Relaxed structures from a DFT study of these cases:
- Ta in place of one Si atom in the top plane of the Si-terminated tetragonal MoSi2(112) surface
- Ta in place of one Si atom 0.5 Å below the Si-terminated tetragonal MoSi2(112) surface
- Ta in place of one Si atom 2.5 Å below the Si-terminated tetragonal MoSi2(112) surface
- Ta in place of one Si atom 4.4 Å below the Si-terminated tetragonal MoSi2(112) surface

They can include metastable forms, forms that only their symmetry keeps from distorting, and reference structures, such as a clean host or a free molecule. Many lattices were held, and may come from another functional. Learned potentials proposed many of the starting structures, and made any amorphous part.

A slab (20 Mo, 47 Si and 1 Ta atoms), relaxed in rev-vdW-DF2 with the first 20 atoms held:
68
Lattice="9.0932 0 0 -4.5466 9.0856 0 0 0 24" pbc="T T F"
Si 2.273 3.452 5.5
Si 6.82 3.452 5.5
Si -2.273 7.995 5.5
Si 2.273 7.995 5.5
Si 0 2.289 6.172
Si 4.546 2.289 6.172
Si 0 6.832 6.172
Si 4.546 6.832 6.172
Mo 2.273 1.168 6.82
Mo 6.82 1.168 6.82
Mo -2.273 5.711 6.82
Mo 2.273 5.711 6.82
Si 0 0.047 7.468
Si 4.546 0.047 7.468
Si 0 4.59 7.468
Si 4.546 4.59 7.468
Si 2.273 3.426 8.141
Si 6.82 3.426 8.141
Si -2.273 7.969 8.141
Si 2.273 7.969 8.141
Mo 0.001 2.295 8.8
Mo 4.547 2.295 8.8
Mo 0 6.837 8.798
Mo 4.546 6.836 8.797
Si 2.273 1.157 9.396
Si 6.82 1.164 9.404
Si -2.273 5.705 9.404
Si 2.273 5.706 9.394
Si -0.001 0.006 10.098
Si 4.548 0.006 10.098
Si -0.003 4.55 10.104
Si 4.55 4.55 10.102
Mo 2.272 3.423 10.745
Mo 6.819 3.427 10.755
Mo -2.275 7.96 10.75
Mo 2.273 7.965 10.753
Si -0.001 2.304 11.435
Si 4.549 2.304 11.432
Si -0.001 6.845 11.428
Si 4.549 6.846 11.428
Si 2.274 5.683 12.042
Si 2.273 1.136 12.056
Si 6.82 1.147 12.082
Si -2.273 5.674 12.087
Mo -0.009 0.023 12.717
Mo 4.551 0.021 12.714
Mo -0.005 4.555 12.746
Mo 4.551 4.554 12.744
Si 2.275 3.403 13.263
Si 6.82 3.393 13.319
Si -2.267 7.936 13.313
Si 2.275 7.974 13.324
Si -0.013 6.824 14.154
Si 4.537 6.82 14.151
Si 0.002 2.318 14.266
Si 4.534 2.317 14.252
Mo 2.271 1.086 14.59
Mo 6.816 1.121 14.645
Mo 2.273 5.652 14.58
Mo -2.276 5.62 14.664
Si 4.495 0.007 15.309
Si 9.049 0.008 15.309
Si -0.012 4.626 15.464
Si 4.528 4.615 15.459
Si 6.784 3.32 15.803
Si -2.472 7.874 15.8
Si 2.071 7.872 15.823
Ta 2.241 3.362 15.857

A slab (20 Mo, 47 Si and 1 Ta atoms), relaxed in rev-vdW-DF2 with the first 20 atoms held:
68
Lattice="9.0932 0 0 -4.5466 9.0856 0 0 0 24" pbc="T T F"
Si 2.273 3.452 5.5
Si 6.82 3.452 5.5
Si -2.273 7.995 5.5
Si 2.273 7.995 5.5
Si 0 2.289 6.172
Si 4.546 2.289 6.172
Si 0 6.832 6.172
Si 4.546 6.832 6.172
Mo 2.273 1.168 6.82
Mo 6.82 1.168 6.82
Mo -2.273 5.711 6.82
Mo 2.273 5.711 6.82
Si 0 0.047 7.468
Si 4.546 0.047 7.468
Si 0 4.59 7.468
Si 4.546 4.59 7.468
Si 2.273 3.426 8.141
Si 6.82 3.426 8.141
Si -2.273 7.969 8.141
Si 2.273 7.969 8.141
Mo 0 2.293 8.79
Mo 4.548 2.293 8.805
Mo 0 6.839 8.801
Mo 4.547 6.835 8.801
Si 2.275 1.162 9.401
Si 6.819 1.162 9.401
Si -2.273 5.708 9.407
Si 2.274 5.708 9.408
Si 0 0 10.092
Si 4.547 0.005 10.104
Si 4.547 4.54 10.096
Si 0 4.552 10.081
Mo 2.273 3.427 10.762
Mo 6.82 3.427 10.763
Mo -2.28 7.969 10.76
Mo 2.281 7.969 10.761
Si 0 2.303 11.372
Si 4.547 2.303 11.427
Si 4.547 6.821 11.42
Si 0 6.853 11.441
Si 2.286 1.144 12.083
Si 6.809 1.144 12.084
Si -2.27 5.691 12.073
Si 2.27 5.69 12.077
Mo 4.547 0.017 12.72
Mo 0 4.556 12.688
Mo -4.546 9.084 12.695
Mo 4.548 4.541 12.756
Si -2.245 7.95 13.343
Si 2.247 7.95 13.344
Si 2.271 3.426 13.375
Si 6.82 3.424 13.375
Si 0.005 2.099 13.918
Si 4.548 2.276 14.134
Si 4.542 6.831 14.183
Si 0 6.808 14.374
Mo -2.283 5.677 14.64
Mo 2.279 5.672 14.645
Mo 2.272 1.148 14.67
Mo 6.825 1.151 14.671
Si 4.543 0.02 15.319
Ta -0.036 4.149 15.297
Si 4.539 9.051 15.311
Si 4.544 4.596 15.352
Si -2.34 7.897 15.884
Si 2.28 7.901 15.883
Si 2.46 3.393 15.966
Si 6.596 3.39 15.989

A slab (20 Mo, 47 Si and 1 Ta atoms), relaxed in rev-vdW-DF2 with the first 20 atoms held:
68
Lattice="9.0932 0 0 -4.5466 9.0856 0 0 0 24" pbc="T T F"
Si 2.273 3.452 5.5
Si 6.82 3.452 5.5
Si -2.273 7.995 5.5
Si 2.273 7.995 5.5
Si 0 2.289 6.172
Si 4.546 2.289 6.172
Si 0 6.832 6.172
Si 4.546 6.832 6.172
Mo 2.273 1.168 6.82
Mo 6.82 1.168 6.82
Mo -2.273 5.711 6.82
Mo 2.273 5.711 6.82
Si 0 0.047 7.468
Si 4.546 0.047 7.468
Si 0 4.59 7.468
Si 4.546 4.59 7.468
Si 2.273 3.426 8.141
Si 6.82 3.426 8.141
Si -2.273 7.969 8.141
Si 2.273 7.969 8.141
Mo 0.002 2.297 8.791
Mo 4.545 2.297 8.788
Mo -0.002 6.835 8.784
Mo 4.548 6.836 8.792
Si 2.271 1.166 9.409
Si 6.822 1.164 9.402
Si -2.277 5.704 9.401
Si 2.275 5.699 9.402
Si 0 0.007 10.098
Si 4.547 0.015 10.083
Si 0.003 4.541 10.1
Si 4.544 4.548 10.103
Mo 6.825 3.424 10.737
Mo -2.278 7.973 10.747
Mo 2.275 7.964 10.733
Mo 2.269 3.421 10.772
Si 0.014 2.297 11.45
Si 4.54 2.316 11.441
Si 0.002 6.834 11.37
Si 4.54 6.849 11.439
Si 2.278 1.143 12.094
Si 6.817 1.134 12.053
Si -2.287 5.687 12.074
Si 2.276 5.673 12.067
Mo -0.004 4.568 12.72
Mo 4.548 4.57 12.712
Mo 0.006 9.082 12.668
Mo 4.537 9.083 12.736
Si 6.851 3.398 13.295
Si 2.274 7.949 13.343
Si -2.295 7.953 13.351
Si 2.264 3.412 13.493
Si -0.06 6.822 13.941
Si 4.513 2.286 14.161
Si 4.542 6.795 14.186
Si 0.04 2.274 14.294
Mo 2.308 1.024 14.624
Mo 6.816 1.13 14.583
Mo -2.267 5.661 14.64
Mo 2.178 5.734 14.647
Si 0.02 0.019 15.313
Si 4.364 4.56 15.341
Si 0.104 9.077 15.252
Si -0.101 4.432 15.358
Si 6.488 3.323 15.734
Si -1.962 7.849 15.905
Si 2.443 8.018 15.987
Ta 0.354 6.687 16.462

A slab (20 Mo, 47 Si and 1 Ta atoms), relaxed in rev-vdW-DF2 with the first 20 atoms held:
68
Lattice="9.0932 0 0 -4.5466 9.0856 0 0 0 24" pbc="T T F"
Si 2.273 3.452 5.5
Si 6.82 3.452 5.5
Si -2.273 7.995 5.5
Si 2.273 7.995 5.5
Si 0 2.289 6.172
Si 4.546 2.289 6.172
Si 0 6.832 6.172
Si 4.546 6.832 6.172
Mo 2.273 1.168 6.82
Mo 6.82 1.168 6.82
Mo -2.273 5.711 6.82
Mo 2.273 5.711 6.82
Si 0 0.047 7.468
Si 4.546 0.047 7.468
Si 0 4.59 7.468
Si 4.546 4.59 7.468
Si 2.273 3.426 8.141
Si 6.82 3.426 8.141
Si -2.273 7.969 8.141
Si 2.273 7.969 8.141
Mo 0 2.296 8.794
Mo 4.548 2.296 8.791
Mo 0.001 6.834 8.804
Mo 4.545 6.834 8.804
Si 2.274 1.167 9.398
Si 6.82 1.158 9.398
Si -2.273 5.696 9.398
Si 2.273 5.706 9.411
Si -0.005 0.01 10.094
Si 4.556 0.013 10.088
Si 0.006 4.549 10.101
Si 4.541 4.549 10.098
Mo -2.272 7.968 10.707
Mo 2.27 3.414 10.754
Mo 6.822 3.422 10.753
Mo 2.272 7.964 10.761
Si 0.002 2.304 11.435
Si 4.548 2.309 11.433
Si -0.014 6.846 11.459
Si 4.567 6.842 11.46
Si 2.276 1.144 12.069
Si 6.827 1.137 12.082
Si -2.281 5.591 12.066
Si 2.277 5.677 12.089
Mo -0.01 0.025 12.707
Mo 4.574 0.047 12.691
Mo 0.012 4.538 12.732
Mo 4.533 4.532 12.724
Si 2.271 3.396 13.338
Si 6.817 3.379 13.342
Si 2.292 7.933 13.332
Ta -2.23 7.874 13.402
Si -0.018 2.27 14.191
Si 4.548 2.274 14.208
Si 0.019 6.758 14.312
Si 4.52 6.815 14.306
Mo 6.82 1.081 14.649
Mo 2.277 5.651 14.649
Mo 2.267 1.137 14.663
Mo -2.285 5.571 14.719
Si 4.502 4.503 15.331
Si -0.129 9.076 15.33
Si 9.057 0.02 15.352
Si -0.008 4.486 15.352
Si 6.716 3.284 15.844
Si 1.944 7.866 15.833
Si 2.197 3.321 15.87
Si -2.654 7.855 16.091

A slab (20 Mo, 47 Si and 1 Ta atoms), relaxed in rev-vdW-DF2 with the first 20 atoms held:
68
Lattice="9.0932 0 0 -4.5466 9.0856 0 0 0 24" pbc="T T F"
Si 2.273 3.452 5.5
Si 6.82 3.452 5.5
Si -2.273 7.995 5.5
Si 2.273 7.995 5.5
Si 0 2.289 6.172
Si 4.546 2.289 6.172
Si 0 6.832 6.172
Si 4.546 6.832 6.172
Mo 2.273 1.168 6.82
Mo 6.82 1.168 6.82
Mo -2.273 5.711 6.82
Mo 2.273 5.711 6.82
Si 0 0.047 7.468
Si 4.546 0.047 7.468
Si 0 4.59 7.468
Si 4.546 4.59 7.468
Si 2.273 3.426 8.141
Si 6.82 3.426 8.141
Si -2.273 7.969 8.141
Si 2.273 7.969 8.141
Mo -0.001 2.297 8.791
Mo 4.548 2.296 8.794
Mo 0.003 6.834 8.804
Mo 4.546 6.834 8.804
Si 2.272 1.167 9.398
Si 6.819 1.158 9.398
Si -2.273 5.696 9.398
Si 2.274 5.706 9.411
Si 4.552 0.011 10.094
Si 9.085 0.013 10.088
Si 0.007 4.549 10.099
Si 4.541 4.55 10.1
Mo -2.274 7.968 10.707
Mo 2.276 3.414 10.754
Mo 6.819 3.422 10.753
Mo 2.276 7.964 10.761
Si -0.001 2.31 11.433
Si 4.544 2.304 11.436
Si -0.02 6.842 11.46
Si 4.561 6.846 11.46
Si 2.273 1.144 12.069
Si 6.813 1.137 12.082
Si -2.266 5.59 12.066
Si 2.272 5.677 12.09
Mo 4.557 0.023 12.705
Mo 9.066 0.048 12.692
Mo 0.013 4.534 12.727
Mo 4.534 4.538 12.73
Si 2.276 3.395 13.336
Si 6.825 3.378 13.344
Si 2.256 7.934 13.332
Ta -2.321 7.872 13.401
Si -0.004 2.273 14.21
Si 4.561 2.271 14.193
Si 0.027 6.813 14.301
Si 4.527 6.757 14.319
Mo 6.821 1.082 14.649
Mo 2.27 5.65 14.65
Mo 2.282 1.135 14.663
Mo -2.264 5.57 14.72
Si 4.586 0.016 15.349
Si 0.024 4.502 15.337
Si 4.534 4.48 15.349
Si -4.415 9.072 15.332
Si 6.833 3.287 15.848
Si 2.596 7.867 15.834
Si 2.264 3.32 15.868
Si -1.893 7.854 16.089

A slab (20 Mo, 47 Si and 1 Ta atoms), relaxed in rev-vdW-DF2 with the first 20 atoms held:
68
Lattice="9.0932 0 0 -4.5466 9.0856 0 0 0 24" pbc="T T F"
Si 2.273 3.452 5.5
Si 6.82 3.452 5.5
Si -2.273 7.995 5.5
Si 2.273 7.995 5.5
Si 0 2.289 6.172
Si 4.546 2.289 6.172
Si 0 6.832 6.172
Si 4.546 6.832 6.172
Mo 2.273 1.168 6.82
Mo 6.82 1.168 6.82
Mo -2.273 5.711 6.82
Mo 2.273 5.711 6.82
Si 0 0.047 7.468
Si 4.546 0.047 7.468
Si 0 4.59 7.468
Si 4.546 4.59 7.468
Si 2.273 3.426 8.141
Si 6.82 3.426 8.141
Si -2.273 7.969 8.141
Si 2.273 7.969 8.141
Mo 0.001 2.293 8.809
Mo 4.547 2.291 8.799
Mo 0.001 6.825 8.794
Mo 4.547 6.842 8.788
Si 2.252 1.164 9.403
Si 6.843 1.165 9.403
Si -2.269 5.702 9.396
Si 2.27 5.702 9.397
Si 4.548 0.007 10.073
Si 0.001 0.056 10.133
Si 0 4.52 10.108
Si 4.547 4.546 10.086
Mo -2.268 7.953 10.736
Mo 2.269 7.953 10.737
Mo 2.282 3.437 10.752
Mo 6.811 3.437 10.751
Si 4.547 2.302 11.426
Si 4.549 6.812 11.381
Si 0.001 6.877 11.399
Ta 0.002 2.366 11.92
Si 2.324 1.084 12.049
Si 6.771 1.085 12.05
Si -2.295 5.71 12.079
Si 2.297 5.71 12.077
Mo 4.546 0.027 12.718
Mo 4.547 4.547 12.703
Mo 4.547 8.969 12.72
Mo 0 4.752 12.769
Si 2.24 3.42 13.331
Si 6.854 3.421 13.328
Si -2.271 7.933 13.322
Si 2.276 7.931 13.321
Si 4.545 2.308 14.178
Si 4.54 6.792 14.198
Si -0.01 6.901 14.24
Mo 2.255 1.123 14.625
Mo 6.833 1.123 14.627
Si -0.001 2.328 14.681
Mo -2.263 5.647 14.658
Mo 2.264 5.645 14.656
Si 4.519 0.057 15.332
Si 4.542 4.55 15.298
Si 4.512 9.026 15.323
Si -0.002 4.617 15.371
Si -2.38 7.883 15.819
Si 2.116 7.878 15.815
Si 2.351 3.325 15.861
Si 6.715 3.324 15.855
